Relaxed structures from a DFT study of an adlayer of acac on Mo(321)

They can include metastable forms and reference structures, such as a clean host or a free molecule. Learned potentials proposed many of the starting structures, and made any amorphous part.

A slab (C30H42Mo99O12), relaxed in rev-vdW-DF2 with the first 45 atoms held:
183
Lattice="13.6343 0 0 -5.9991 12.2436 0 0 0 30" pbc="T T F"
Mo 0 0 6
Mo 2.363 1.36 6
Mo 4.727 2.721 6
Mo 7.09 4.081 6
Mo 9.453 5.442 6
Mo -1.818 6.802 6
Mo 0.545 8.162 6
Mo 2.909 9.523 6
Mo 5.272 10.883 6
Mo 9.271 0.291 6.841
Mo 11.635 1.652 6.841
Mo 0.364 3.012 6.841
Mo 2.727 4.373 6.841
Mo 5.09 5.733 6.841
Mo 7.453 7.093 6.841
Mo -3.818 8.454 6.841
Mo -1.454 9.814 6.841
Mo 0.909 11.175 6.841
Mo 4.908 0.583 7.683
Mo 7.272 1.943 7.683
Mo 9.635 3.304 7.683
Mo -1.636 4.664 7.683
Mo 0.727 6.025 7.683
Mo 3.09 7.385 7.683
Mo 5.454 8.745 7.683
Mo 7.817 10.106 7.683
Mo -3.454 11.466 7.683
Mo 0.545 0.875 8.525
Mo 2.909 2.235 8.525
Mo 5.272 3.595 8.525
Mo 7.635 4.956 8.525
Mo 9.998 6.316 8.525
Mo -1.272 7.677 8.525
Mo 1.091 9.037 8.525
Mo 3.454 10.397 8.525
Mo 5.817 11.758 8.525
Mo 9.817 1.166 9.366
Mo 12.18 2.526 9.366
Mo 0.909 3.887 9.366
Mo 3.272 5.247 9.366
Mo 5.636 6.608 9.366
Mo 7.999 7.968 9.366
Mo -3.272 9.328 9.366
Mo -0.909 10.689 9.366
Mo 1.454 12.049 9.366
Mo 3.092 0.117 10.213
Mo 5.456 1.482 10.214
Mo 7.83 2.84 10.214
Mo 10.181 4.204 10.21
Mo -1.094 5.562 10.202
Mo 1.275 6.92 10.222
Mo 3.628 8.284 10.219
Mo 5.995 9.641 10.222
Mo -5.263 10.998 10.225
Mo 1.107 1.761 11.035
Mo 8.19 5.851 11.034
Mo 1.648 9.936 11.047
Mo 12.389 0.412 11.052
Mo 3.469 3.137 11.065
Mo 5.83 4.509 11.087
Mo -3.075 7.214 11.051
Mo -0.709 8.576 11.058
Mo 4.005 11.299 11.067
Mo -0.91 3.408 11.844
Mo 7.998 0.71 11.913
Mo 10.392 2.065 11.896
Mo 1.46 4.772 11.873
Mo 3.817 6.14 11.931
Mo 6.185 7.489 11.853
Mo 8.527 8.872 11.919
Mo -2.703 10.22 11.909
Mo -0.374 11.554 11.863
Mo 3.67 0.942 12.745
Mo 6.004 2.341 12.695
Mo 10.749 5.041 12.75
Mo -0.53 6.42 12.741
Mo 6.557 10.535 12.745
Mo 8.395 3.708 12.751
Mo 1.813 7.79 12.78
Mo 4.249 9.131 12.774
Mo -4.695 11.869 12.787
Mo 12.925 1.336 13.523
Mo 1.586 2.656 13.471
Mo 6.342 5.33 13.521
Mo 8.675 6.716 13.513
Mo -2.563 8.088 13.502
Mo -0.187 9.46 13.542
Mo 2.136 10.818 13.548
Mo 4.554 12.188 13.5
Mo 3.967 3.943 13.579
Mo 6.142 0.201 14.332
Mo 8.602 1.559 14.279
Mo -0.381 4.369 14.264
Mo 1.944 5.726 14.326
Mo 4.415 7.061 14.285
Mo -4.53 9.703 14.273
Mo 10.964 2.946 14.363
Mo 6.686 8.253 14.425
Mo -2.132 11.092 14.409
O 2.833 3.089 15.176
O 5.369 4.222 15.173
O 9.796 0.101 15.476
O -3.241 8.346 15.478
O 12.281 1.696 15.561
C 9.806 7.101 15.603
O -0.861 9.761 15.572
C 3.086 11.154 15.652
O 7.188 1.397 15.819
H -1.998 5.998 15.939
O 3.151 6.477 15.917
C 8.371 7.057 15.855
O 7.773 9.418 15.866
H 4.822 9.884 15.919
O 0.719 5.085 15.959
C 1.698 11.273 16.05
O 9.896 2.987 16.18
H 8.073 6.086 16.25
H -0.29 7.285 16.297
O -3.138 11.147 16.274
C 6.913 0.178 16.404
C 3.096 2.802 16.424
C 5.327 3.922 16.443
C -2.989 6.142 16.401
C 7.557 8.149 16.41
H 3.288 9.169 16.447
C 3.862 10.106 16.412
H 6.416 11.315 16.362
H 10.159 5.163 16.467
H 1.302 10.357 16.487
H -5.719 12.189 16.55
C 12.13 1.124 16.723
H 7.422 4.038 16.711
H 2.185 0.929 16.766
H 1.065 2.295 16.797
H 1.016 8.338 16.802
C -0.939 9.231 16.755
C 6.892 12.12 16.947
C 4.269 3.229 17.04
C -0.035 8.083 17.016
C 2.071 1.972 17.106
C 6.505 4.365 17.229
C 3.059 6.352 17.232
C 0.892 5.089 17.269
H 6.515 5.466 17.271
H 4.97 7.26 17.344
C 10.194 2.531 17.37
H -2.851 6.557 17.422
H 4.055 10.451 17.449
C -2.897 10.594 17.43
H 5.233 0.89 17.551
H -0.568 3.549 17.615
C 6.12 0.253 17.674
C 11.227 1.641 17.657
C -1.866 9.69 17.693
C 2.003 5.689 17.858
C 7.245 8.186 17.88
C 4.152 6.99 18.024
H -0.125 7.711 18.043
H -0.195 11.501 18.004
H 6.895 11.831 18.007
H 4.372 3.011 18.103
C -0.204 4.479 18.078
H -1.071 5.16 18.128
H 6.448 8.911 18.108
H 2.166 2.018 18.2
H -4.877 10.679 18.221
H 8.276 2.498 18.315
H 6.487 3.971 18.252
H 6.953 7.201 18.264
H 8.154 8.49 18.433
H 6.748 0.692 18.475
C 9.268 2.947 18.477
H 9.136 4.04 18.481
H 3.806 7.914 18.519
C -3.856 10.93 18.537
H 11.266 1.227 18.666
H -1.823 9.251 18.69
H 4.526 6.314 18.808
H -3.84 12.008 18.755
H 2.052 5.646 18.948
H 0.125 4.264 19.104
H 9.647 2.628 19.457
H -3.617 10.381 19.456

A slab (C30H42Mo99O12), relaxed in rev-vdW-DF2 with the first 45 atoms held:
183
Lattice="13.6343 0 0 -5.9991 12.2436 0 0 0 30" pbc="T T F"
Mo 0 0 6
Mo 2.363 1.36 6
Mo 4.727 2.721 6
Mo 7.09 4.081 6
Mo 9.453 5.442 6
Mo -1.818 6.802 6
Mo 0.545 8.162 6
Mo 2.909 9.523 6
Mo 5.272 10.883 6
Mo 9.271 0.291 6.841
Mo 11.635 1.652 6.841
Mo 0.364 3.012 6.841
Mo 2.727 4.373 6.841
Mo 5.09 5.733 6.841
Mo 7.453 7.093 6.841
Mo -3.818 8.454 6.841
Mo -1.454 9.814 6.841
Mo 0.909 11.175 6.841
Mo 4.908 0.583 7.683
Mo 7.272 1.943 7.683
Mo 9.635 3.304 7.683
Mo -1.636 4.664 7.683
Mo 0.727 6.025 7.683
Mo 3.09 7.385 7.683
Mo 5.454 8.745 7.683
Mo 7.817 10.106 7.683
Mo -3.454 11.466 7.683
Mo 0.545 0.875 8.525
Mo 2.909 2.235 8.525
Mo 5.272 3.595 8.525
Mo 7.635 4.956 8.525
Mo 9.998 6.316 8.525
Mo -1.272 7.677 8.525
Mo 1.091 9.037 8.525
Mo 3.454 10.397 8.525
Mo 5.817 11.758 8.525
Mo 9.817 1.166 9.366
Mo 12.18 2.526 9.366
Mo 0.909 3.887 9.366
Mo 3.272 5.247 9.366
Mo 5.636 6.608 9.366
Mo 7.999 7.968 9.366
Mo -3.272 9.328 9.366
Mo -0.909 10.689 9.366
Mo 1.454 12.049 9.366
Mo 3.093 0.124 10.214
Mo 5.454 1.48 10.213
Mo 7.827 2.836 10.223
Mo 10.183 4.205 10.215
Mo -1.091 5.561 10.213
Mo 1.283 6.917 10.223
Mo 3.638 8.286 10.215
Mo 5.999 9.642 10.213
Mo -5.261 10.998 10.223
Mo 1.108 1.76 11.043
Mo 8.198 5.841 11.043
Mo 1.653 9.922 11.043
Mo 12.385 0.41 11.053
Mo 3.466 3.132 11.064
Mo 5.841 4.492 11.053
Mo -3.079 7.213 11.064
Mo -0.703 8.573 11.053
Mo 4.011 11.294 11.064
Mo 7.984 0.705 11.905
Mo 10.377 2.061 11.909
Mo -0.911 3.393 11.852
Mo 1.44 4.786 11.905
Mo 3.832 6.142 11.909
Mo 6.179 7.475 11.852
Mo 8.53 8.867 11.905
Mo -2.712 10.223 11.909
Mo -0.365 11.556 11.852
Mo 6.016 2.379 12.733
Mo -0.528 6.46 12.733
Mo 6.562 10.542 12.733
Mo 3.685 0.963 12.761
Mo 8.391 3.706 12.774
Mo 10.774 5.044 12.761
Mo 1.846 7.787 12.774
Mo 4.23 9.125 12.761
Mo -4.698 11.869 12.774
Mo 12.914 1.29 13.528
Mo 1.582 2.631 13.532
Mo 3.994 4.004 13.482
Mo 6.369 5.371 13.529
Mo 8.672 6.712 13.532
Mo -2.55 8.085 13.482
Mo -0.175 9.452 13.528
Mo 2.127 10.793 13.532
Mo 4.539 12.166 13.482
Mo 6.147 0.197 14.332
Mo 8.578 1.508 14.321
Mo 10.937 2.894 14.347
Mo -0.397 4.279 14.332
Mo 2.033 5.589 14.321
Mo 4.393 6.976 14.347
Mo 6.693 8.36 14.332
Mo -4.511 9.67 14.321
Mo -2.152 11.057 14.347
O 9.736 0.006 15.447
O 3.192 4.087 15.447
O -3.353 8.168 15.447
O 12.13 1.546 15.535
O 5.586 5.627 15.535
O -0.959 9.708 15.535
C 2.516 2.888 15.665
C 9.606 6.97 15.665
C 3.061 11.05 15.665
O 7.191 1.243 15.873
H 4.284 1.669 15.87
O 0.647 5.323 15.874
H -2.261 5.75 15.871
O 7.737 9.405 15.873
H 4.827 9.83 15.871
C 1.129 2.952 16.033
C 8.219 7.034 16.034
C 1.673 11.115 16.034
O 9.746 2.831 16.102
O 3.2 6.911 16.1
O -3.344 10.994 16.101
H 5.893 3.057 16.31
H -0.653 7.139 16.306
H 6.436 11.219 16.309
C 6.864 0.003 16.403
C 3.344 1.882 16.409
H 0.748 2.009 16.431
C 0.32 4.083 16.403
C 10.434 5.963 16.41
H 7.838 6.091 16.431
C 7.41 8.165 16.403
C 3.888 10.043 16.41
H 1.292 10.173 16.431
H 2.801 0.937 16.514
H 9.89 5.018 16.514
H 3.344 9.098 16.514
H 7.303 4.026 16.634
H 0.757 8.106 16.634
H -5.787 12.186 16.633
C 11.978 0.989 16.698
C 5.434 5.07 16.698
C -1.112 9.151 16.698
C 6.26 3.875 16.953
C -0.286 7.955 16.952
C 6.804 12.036 16.953
C 10.002 2.356 17.303
C 3.456 6.435 17.302
C -3.087 10.518 17.303
H 3.586 2.282 17.415
H -2.959 6.363 17.416
H 4.13 10.443 17.416
C 11.033 1.478 17.61
C 4.488 5.558 17.609
C -2.056 9.64 17.61
C 6.152 0.052 17.724
H 5.368 0.82 17.732
C -0.392 4.131 17.724
H -1.176 4.899 17.733
C 6.698 8.213 17.724
H 5.914 8.982 17.733
H -0.85 3.164 17.962
H 6.211 3.557 18.002
H 6.24 7.246 17.963
H -0.337 7.635 18
H -0.304 11.328 17.963
H 6.755 11.718 18.001
H 8.055 2.316 18.179
H 1.507 6.394 18.174
H -5.034 10.479 18.179
C 9.042 2.756 18.383
H 8.915 3.849 18.405
C 2.494 6.832 18.381
H 2.368 7.926 18.406
C -4.047 10.918 18.383
H -4.174 12.012 18.405
H 6.875 0.289 18.528
H 0.331 4.367 18.528
H 7.421 8.45 18.528
H 11.065 1.072 18.622
H 4.52 5.153 18.621
H -2.024 9.235 18.622
H 9.388 2.416 19.367
H 2.837 6.49 19.365
H -3.702 10.578 19.367

A slab (C35H49Mo99O14), relaxed in rev-vdW-DF2 with the first 45 atoms held:
197
Lattice="13.6343 0 0 -5.9991 12.2436 0 0 0 30" pbc="T T F"
Mo 0 0 6
Mo 2.363 1.36 6
Mo 4.727 2.721 6
Mo 7.09 4.081 6
Mo 9.453 5.442 6
Mo -1.818 6.802 6
Mo 0.545 8.162 6
Mo 2.909 9.523 6
Mo 5.272 10.883 6
Mo 9.271 0.291 6.841
Mo 11.635 1.652 6.841
Mo 0.364 3.012 6.841
Mo 2.727 4.373 6.841
Mo 5.09 5.733 6.841
Mo 7.453 7.093 6.841
Mo -3.818 8.454 6.841
Mo -1.454 9.814 6.841
Mo 0.909 11.175 6.841
Mo 4.908 0.583 7.683
Mo 7.272 1.943 7.683
Mo 9.635 3.304 7.683
Mo -1.636 4.664 7.683
Mo 0.727 6.025 7.683
Mo 3.09 7.385 7.683
Mo 5.454 8.745 7.683
Mo 7.817 10.106 7.683
Mo -3.454 11.466 7.683
Mo 0.545 0.875 8.525
Mo 2.909 2.235 8.525
Mo 5.272 3.595 8.525
Mo 7.635 4.956 8.525
Mo 9.998 6.316 8.525
Mo -1.272 7.677 8.525
Mo 1.091 9.037 8.525
Mo 3.454 10.397 8.525
Mo 5.817 11.758 8.525
Mo 9.817 1.166 9.366
Mo 12.18 2.526 9.366
Mo 0.909 3.887 9.366
Mo 3.272 5.247 9.366
Mo 5.636 6.608 9.366
Mo 7.999 7.968 9.366
Mo -3.272 9.328 9.366
Mo -0.909 10.689 9.366
Mo 1.454 12.049 9.366
Mo 3.098 0.116 10.206
Mo 5.472 1.481 10.215
Mo 7.825 2.836 10.226
Mo 10.17 4.202 10.222
Mo -1.103 5.574 10.226
Mo 1.28 6.922 10.227
Mo 3.648 8.276 10.231
Mo 6.001 9.628 10.223
Mo -5.274 11.003 10.213
Mo 12.38 0.396 11.03
Mo 1.112 1.786 11.044
Mo 3.494 3.136 11.037
Mo 1.679 9.936 11.033
Mo 5.848 4.497 11.051
Mo 8.214 5.849 11.058
Mo -3.083 7.22 11.061
Mo -0.719 8.586 11.088
Mo 4.03 11.293 11.051
Mo -0.949 3.416 11.836
Mo 8.012 0.703 11.92
Mo 10.369 2.059 11.903
Mo 1.445 4.793 11.888
Mo 3.814 6.136 11.923
Mo 6.203 7.497 11.93
Mo 8.539 8.842 11.881
Mo -2.752 10.231 11.89
Mo -0.359 11.598 11.902
Mo 3.663 0.985 12.738
Mo -4.722 11.883 12.734
Mo 6.032 2.328 12.782
Mo 8.391 3.688 12.802
Mo 10.757 5.051 12.826
Mo -0.525 6.428 12.763
Mo 1.829 7.769 12.77
Mo 4.221 9.113 12.804
Mo 6.56 10.499 12.798
Mo 1.625 2.628 13.37
Mo -0.152 9.445 13.409
Mo 12.906 1.314 13.453
Mo 3.999 3.951 13.461
Mo 6.37 5.347 13.481
Mo 8.768 6.774 13.534
Mo 2.188 10.789 13.461
Mo 4.582 12.172 13.504
Mo -2.558 8.097 13.622
Mo 8.563 1.514 14.344
Mo -0.353 4.256 14.258
Mo 4.336 6.893 14.314
Mo -4.678 9.754 14.313
Mo -2.236 11.16 14.296
Mo 6.169 0.097 14.363
Mo 10.921 2.962 14.384
Mo 1.964 5.492 14.372
Mo 6.793 8.38 14.446
O -1.37 9.375 15.124
O -0.952 2.263 15.427
O 3.133 4.012 15.443
O 9.979 0.36 15.519
O 5.697 5.698 15.486
O 1.439 10.991 15.473
O 8.187 7.111 15.551
H -0.107 7.347 15.834
O -3.757 10.922 15.796
C -1.984 8.362 15.881
O 0.584 5.057 16.022
O 3.229 6.722 16.145
O -1.033 12.003 16.105
H 1.343 1.493 16.191
O 7.539 1.454 16.22
H 0.387 0.051 16.349
H 4.808 2.379 16.334
H 7.577 4.3 16.269
H 10.354 6.133 16.312
H 3.307 9.566 16.293
H 3.417 1.342 16.382
O 10.288 3.122 16.403
O 5.994 8.485 16.426
C -0.954 7.479 16.521
H 2.024 8.406 16.534
H 6.107 11.711 16.501
C 2.951 3.393 16.581
C 1.373 10.398 16.623
C -0.685 1.866 16.673
C 5.71 5.228 16.697
H -1.358 6.487 16.733
C -3.857 9.917 16.735
C 10.078 0.002 16.766
C 0.537 1.046 16.795
C 3.842 2.251 16.84
C 8.414 6.816 16.794
C -3.043 8.813 16.753
H 5.065 10.355 16.823
H 6.364 3.218 16.882
H 9.299 4.878 16.892
C 2.399 9.379 16.884
C 6.759 4.232 17
C 9.568 5.927 17.055
C 5.245 11.402 17.107
C 0.815 4.513 17.221
C 3.586 6.329 17.344
C -0.801 11.399 17.251
C 7.919 1.058 17.406
C 10.831 2.809 17.539
C 1.924 3.731 17.476
H -0.586 7.926 17.468
H 7.799 10.357 17.488
C 0.327 10.642 17.518
C 4.749 5.62 17.63
H -3.231 8.143 17.592
C 6.445 8.102 17.579
C 9.105 0.378 17.691
C 12.072 2.162 17.693
H 0.856 0.938 17.84
C 7.583 7.317 17.794
H 3.965 2.076 17.918
H -1.201 4.715 17.928
C -4.809 10.219 17.858
H -2.747 11.994 17.936
H 7.127 4.348 18.03
H 2.622 9.31 17.957
H 9.947 6.04 18.082
H 1.665 6.92 18.128
H 5.974 1.494 18.224
H 5.485 11.454 18.178
C -0.174 4.84 18.297
C -1.824 11.574 18.34
H -4.524 11.149 18.372
H 1.981 3.265 18.462
C 2.663 6.655 18.491
H 4.682 8.886 18.544
H 0.392 10.163 18.498
C 7.004 1.365 18.566
H 9.041 3.395 18.588
H -0.074 5.887 18.626
H 8.825 9.405 18.59
H 9.269 0.077 18.728
H 12.361 1.864 18.704
H 4.888 5.277 18.658
C 10.095 3.19 18.8
H 7.822 7.049 18.825
C 5.699 8.578 18.803
H -2.041 10.615 18.831
H 4.556 0.02 19.113
H 7.305 2.298 19.07
H 3.051 7.511 19.067
H 10.535 4.1 19.245
H -0.03 4.187 19.168
H 2.587 5.805 19.182
H 6.216 9.448 19.242
H 7.041 0.56 19.313
H 10.166 2.391 19.552
H 5.663 7.791 19.57

A slab (C35H49Mo99O14), relaxed in rev-vdW-DF2 with the first 45 atoms held:
197
Lattice="13.6343 0 0 -5.9991 12.2436 0 0 0 30" pbc="T T F"
Mo 0 0 6
Mo 2.363 1.36 6
Mo 4.727 2.721 6
Mo 7.09 4.081 6
Mo 9.453 5.442 6
Mo -1.818 6.802 6
Mo 0.545 8.162 6
Mo 2.909 9.523 6
Mo 5.272 10.883 6
Mo 9.271 0.291 6.841
Mo 11.635 1.652 6.841
Mo 0.364 3.012 6.841
Mo 2.727 4.373 6.841
Mo 5.09 5.733 6.841
Mo 7.453 7.093 6.841
Mo -3.818 8.454 6.841
Mo -1.454 9.814 6.841
Mo 0.909 11.175 6.841
Mo 4.908 0.583 7.683
Mo 7.272 1.943 7.683
Mo 9.635 3.304 7.683
Mo -1.636 4.664 7.683
Mo 0.727 6.025 7.683
Mo 3.09 7.385 7.683
Mo 5.454 8.745 7.683
Mo 7.817 10.106 7.683
Mo -3.454 11.466 7.683
Mo 0.545 0.875 8.525
Mo 2.909 2.235 8.525
Mo 5.272 3.595 8.525
Mo 7.635 4.956 8.525
Mo 9.998 6.316 8.525
Mo -1.272 7.677 8.525
Mo 1.091 9.037 8.525
Mo 3.454 10.397 8.525
Mo 5.817 11.758 8.525
Mo 9.817 1.166 9.366
Mo 12.18 2.526 9.366
Mo 0.909 3.887 9.366
Mo 3.272 5.247 9.366
Mo 5.636 6.608 9.366
Mo 7.999 7.968 9.366
Mo -3.272 9.328 9.366
Mo -0.909 10.689 9.366
Mo 1.454 12.049 9.366
Mo 3.09 0.112 10.223
Mo 5.446 1.487 10.218
Mo 7.818 2.838 10.214
Mo 10.192 4.198 10.222
Mo -1.089 5.55 10.221
Mo 1.269 6.918 10.215
Mo 3.634 8.288 10.217
Mo 6.012 9.642 10.219
Mo -5.26 10.994 10.223
Mo 12.402 0.414 11.028
Mo 1.12 1.768 11.047
Mo 8.214 5.852 11.028
Mo -3.064 7.213 11.05
Mo -0.704 8.556 11.035
Mo 1.649 9.94 11.044
Mo 3.461 3.13 11.055
Mo 5.816 4.508 11.08
Mo 4.015 11.297 11.079
Mo 7.979 0.696 11.898
Mo 10.352 2.067 11.899
Mo -0.893 3.42 11.929
Mo 1.446 4.764 11.875
Mo 3.778 6.154 11.889
Mo 6.167 7.516 11.904
Mo 8.546 8.857 11.916
Mo -2.709 10.218 11.918
Mo -0.371 11.559 11.855
Mo 5.999 2.338 12.748
Mo 3.64 0.977 12.797
Mo 8.358 3.703 12.751
Mo 10.76 5.031 12.79
Mo -0.523 6.42 12.791
Mo 1.815 7.821 12.756
Mo 4.183 9.157 12.769
Mo 6.576 10.49 12.772
Mo -4.694 11.838 12.793
Mo 12.907 1.256 13.449
Mo 6.367 5.366 13.407
Mo 8.707 6.689 13.449
Mo 4.583 12.149 13.403
Mo 1.669 2.68 13.521
Mo -2.523 8.067 13.479
Mo -0.141 9.493 13.492
Mo 3.956 4.002 13.604
Mo 2.215 10.783 13.649
Mo 6.045 0.224 14.25
Mo 8.503 1.566 14.321
Mo 10.861 2.789 14.32
Mo 1.86 5.645 14.333
Mo 4.291 7.043 14.308
Mo -4.542 9.622 14.313
Mo -0.317 4.281 14.429
Mo 6.722 8.239 14.4
Mo -2.142 11.113 14.418
O 5.149 5.254 15.128
O 3.379 12.034 15.129
O 12.165 1.515 15.456
O 1.005 2.933 15.518
O 7.94 6.782 15.464
O -3.183 8.407 15.504
O -0.648 10 15.49
H 4.749 10.037 15.718
C 4.522 4.22 15.836
O 2.758 6.799 15.836
O 7.033 1.069 15.866
H 6.384 3.201 15.869
C 2.841 10.978 15.913
O 9.707 2.495 16.101
O 5.5 7.843 16.108
O 7.981 9.48 16.136
H 9.677 5.142 16.212
H -5.679 12.197 16.157
H 3.12 1.861 16.285
H 8.277 4.112 16.325
H -1.382 6.931 16.297
H 1.541 9.004 16.26
O -1.216 4.266 16.373
O -2.917 11.159 16.405
C 5.509 3.331 16.514
H 0.401 7.716 16.457
C 3.947 10.129 16.46
H 6.623 11.126 16.509
C 12.105 0.911 16.603
C 3.397 4.599 16.633
C 7.824 6.133 16.582
H 5.079 2.345 16.692
C 1.177 2.565 16.749
C 2.586 5.711 16.674
C -3.173 7.992 16.733
H 3.586 9.122 16.676
C -0.42 9.637 16.719
H 2.033 0.618 16.828
C 8.742 5.005 16.772
C 7.082 12.078 16.814
C 0.692 8.687 16.882
C 7.099 0.239 16.956
C 2.316 1.66 17.011
C 1.927 11.417 16.962
C -2.118 7.019 17.106
H -2.554 6.024 17.229
C 5.698 7.205 17.245
C 9.977 1.964 17.273
C 8.325 9.101 17.344
H 3.146 3.852 17.385
H 4.355 10.572 17.394
C 11.105 1.202 17.533
C -0.82 3.81 17.524
H 5.83 3.763 17.484
H 0.609 6.03 17.545
C 6.796 6.401 17.492
C 9.489 8.405 17.648
C -2.419 10.819 17.556
C 0.305 3.008 17.741
C -1.244 10.087 17.745
H 5.138 0.535 17.778
H 8.923 4.81 17.837
C 1.656 5.898 17.845
H 3.69 7.597 17.892
H 0.98 8.566 17.933
H 1.931 10.807 17.869
H 7.373 12.01 17.869
H 2.677 1.751 18.046
H 8.047 2.574 17.994
C 6.191 0.585 18.096
H -1.635 7.301 18.055
H 6.378 9.642 18.109
C 4.67 7.394 18.324
C 8.998 2.205 18.386
H 1.945 6.78 18.434
H 11.191 0.742 18.52
H 6.364 1.601 18.478
H 10.963 4.369 18.484
H 1.712 5.022 18.501
H 6.836 5.878 18.45
C 7.383 9.417 18.479
H -4.201 11.514 18.563
C -1.62 4.205 18.741
H 9.622 8.081 18.683
H 0.502 2.68 18.763
H -0.979 9.806 18.766
C -3.167 11.249 18.799
H 0.332 12.114 18.918
H 8.828 1.283 18.959
H 4.612 6.507 18.97
H 4.931 8.26 18.956
H 7.737 10.294 19.046
H 9.394 2.96 19.087
H -1.227 5.146 19.163
H 7.338 8.575 19.183
H -2.682 12.132 19.248
H -1.554 3.433 19.52
H -3.157 10.449 19.553

A slab (C35H49Mo99O14), relaxed in rev-vdW-DF2 with the first 45 atoms held:
197
Lattice="13.6343 0 0 -5.9991 12.2436 0 0 0 30" pbc="T T F"
Mo 0 0 6
Mo 2.363 1.36 6
Mo 4.727 2.721 6
Mo 7.09 4.081 6
Mo 9.453 5.442 6
Mo -1.818 6.802 6
Mo 0.545 8.162 6
Mo 2.909 9.523 6
Mo 5.272 10.883 6
Mo 9.271 0.291 6.841
Mo 11.635 1.652 6.841
Mo 0.364 3.012 6.841
Mo 2.727 4.373 6.841
Mo 5.09 5.733 6.841
Mo 7.453 7.093 6.841
Mo -3.818 8.454 6.841
Mo -1.454 9.814 6.841
Mo 0.909 11.175 6.841
Mo 4.908 0.583 7.683
Mo 7.272 1.943 7.683
Mo 9.635 3.304 7.683
Mo -1.636 4.664 7.683
Mo 0.727 6.025 7.683
Mo 3.09 7.385 7.683
Mo 5.454 8.745 7.683
Mo 7.817 10.106 7.683
Mo -3.454 11.466 7.683
Mo 0.545 0.875 8.525
Mo 2.909 2.235 8.525
Mo 5.272 3.595 8.525
Mo 7.635 4.956 8.525
Mo 9.998 6.316 8.525
Mo -1.272 7.677 8.525
Mo 1.091 9.037 8.525
Mo 3.454 10.397 8.525
Mo 5.817 11.758 8.525
Mo 9.817 1.166 9.366
Mo 12.18 2.526 9.366
Mo 0.909 3.887 9.366
Mo 3.272 5.247 9.366
Mo 5.636 6.608 9.366
Mo 7.999 7.968 9.366
Mo -3.272 9.328 9.366
Mo -0.909 10.689 9.366
Mo 1.454 12.049 9.366
Mo 3.097 0.114 10.203
Mo 5.468 1.485 10.218
Mo 7.83 2.835 10.219
Mo 10.196 4.195 10.232
Mo -1.089 5.56 10.241
Mo 1.266 6.922 10.229
Mo 3.629 8.283 10.22
Mo 5.996 9.64 10.217
Mo -5.277 11.001 10.21
Mo 12.376 0.402 11.036
Mo 1.11 1.773 11.032
Mo 3.484 3.118 11.018
Mo 8.237 5.85 11.048
Mo 1.658 9.944 11.037
Mo 5.855 4.505 11.052
Mo -3.062 7.211 11.063
Mo -0.713 8.58 11.091
Mo 4.018 11.302 11.061
Mo 7.992 0.707 11.928
Mo 10.383 2.055 11.905
Mo -0.898 3.411 11.915
Mo 1.47 4.768 11.89
Mo 3.794 6.136 11.861
Mo 6.196 7.511 11.892
Mo 8.535 8.842 11.863
Mo -2.755 10.241 11.892
Mo -0.387 11.602 11.907
Mo -4.707 11.907 12.726
Mo 3.655 1.012 12.772
Mo 6.03 2.343 12.774
Mo 8.414 3.692 12.769
Mo 10.773 5.035 12.826
Mo -0.496 6.383 12.817
Mo 1.843 7.74 12.806
Mo 4.204 9.138 12.76
Mo 6.582 10.485 12.781
Mo 6.385 5.347 13.373
Mo -0.19 9.463 13.426
Mo 12.924 1.265 13.467
Mo 1.692 2.657 13.487
Mo 4.025 4.029 13.454
Mo 8.783 6.734 13.503
Mo 2.134 10.785 13.467
Mo 4.541 12.139 13.492
Mo -2.615 8.089 13.578
Mo 8.565 1.523 14.324
Mo 4.405 7.029 14.267
Mo 6.705 8.249 14.345
Mo -4.663 9.716 14.317
Mo -2.232 11.142 14.343
Mo 6.123 0.147 14.41
Mo 10.911 2.853 14.38
Mo -0.262 4.26 14.368
Mo 2.07 5.666 14.435
O -1.286 9.41 15.228
O 3.808 4.829 15.42
O 1.309 10.893 15.448
O 12.367 1.712 15.465
O 1.272 3.144 15.515
O 7.97 6.923 15.458
O 9.77 0.171 15.558
C -1.952 8.294 15.731
H 6.331 4.616 15.907
H -0.194 7.077 15.873
O -3.757 10.845 15.856
O 7.294 1.514 16.03
O 5.462 7.984 16.111
H 1.622 8.224 16.068
H 0.798 0.469 16.197
O -1.115 12.083 16.158
H 3.548 2.338 16.328
H 5.615 3.084 16.312
C -3.243 8.509 16.289
H 3.046 9.221 16.267
O 10.119 2.9 16.384
O -0.941 4.453 16.357
H 9.895 5.552 16.388
H 7.162 11.55 16.377
O 1.738 6.081 16.507
C -1.067 7.357 16.47
C -4.046 9.642 16.488
H 4.902 10.324 16.496
H 8.595 4.42 16.637
C 4.349 4.779 16.623
C 1.176 10.215 16.552
C 12.529 1.281 16.682
C 5.67 4.128 16.659
H -1.617 6.444 16.701
C 7.969 6.443 16.668
C 2.046 9.039 16.685
C -0.076 0.239 16.821
C 1.552 2.943 16.774
H -3.62 7.628 16.807
C 3.612 12.013 16.781
H 2.529 1.044 16.877
C 8.969 5.404 16.967
C 2.751 2.106 17.051
C 7.541 1.096 17.26
C 5.865 7.597 17.324
C 4.541 10.976 17.307
C -0.903 11.38 17.262
H -0.727 7.832 17.413
H 7.621 9.891 17.439
C 10.555 2.492 17.529
C -0.43 4.226 17.518
C 0.163 10.518 17.47
C 8.605 0.281 17.612
H 6.137 4.189 17.648
C 2.411 5.941 17.601
C 7.004 6.856 17.59
C 11.713 1.727 17.713
C 3.676 5.333 17.697
H 2.097 8.702 17.726
C 8.669 9.684 17.688
C 0.748 3.497 17.763
H 5.413 11.447 17.785
H 0.213 0.068 17.866
H 5.565 1.62 17.939
H -2.938 11.57 17.894
H 9.177 5.355 18.044
H 3.104 2.237 18.083
H 4.031 10.381 18.068
H 4.01 8.202 18.236
H 8.704 8.721 18.209
C 6.583 1.538 18.334
C -1.941 11.515 18.34
H -2.207 5.009 18.422
H 0.175 9.964 18.41
H -4.626 10.458 18.395
H 8.736 3.114 18.513
C 5.059 8.057 18.504
H 7.152 6.54 18.625
H 2.629 12.18 18.648
H 11.949 1.39 18.724
H 6.856 2.532 18.727
C -1.162 4.831 18.689
H 4.149 5.276 18.678
H 0.912 7.066 18.67
C 9.76 2.839 18.771
H 1.035 3.325 18.802
H 4.208 0.199 18.918
H -0.727 5.807 18.946
C 1.8 6.462 18.883
H 5.456 9.016 18.879
H -1.898 10.668 19.038
H 6.597 0.836 19.178
H 10.214 3.684 19.307
H 5.13 7.334 19.328
H 2.524 7.07 19.447
H 9.74 1.988 19.465
H 1.511 5.625 19.536
H -1.101 4.19 19.58
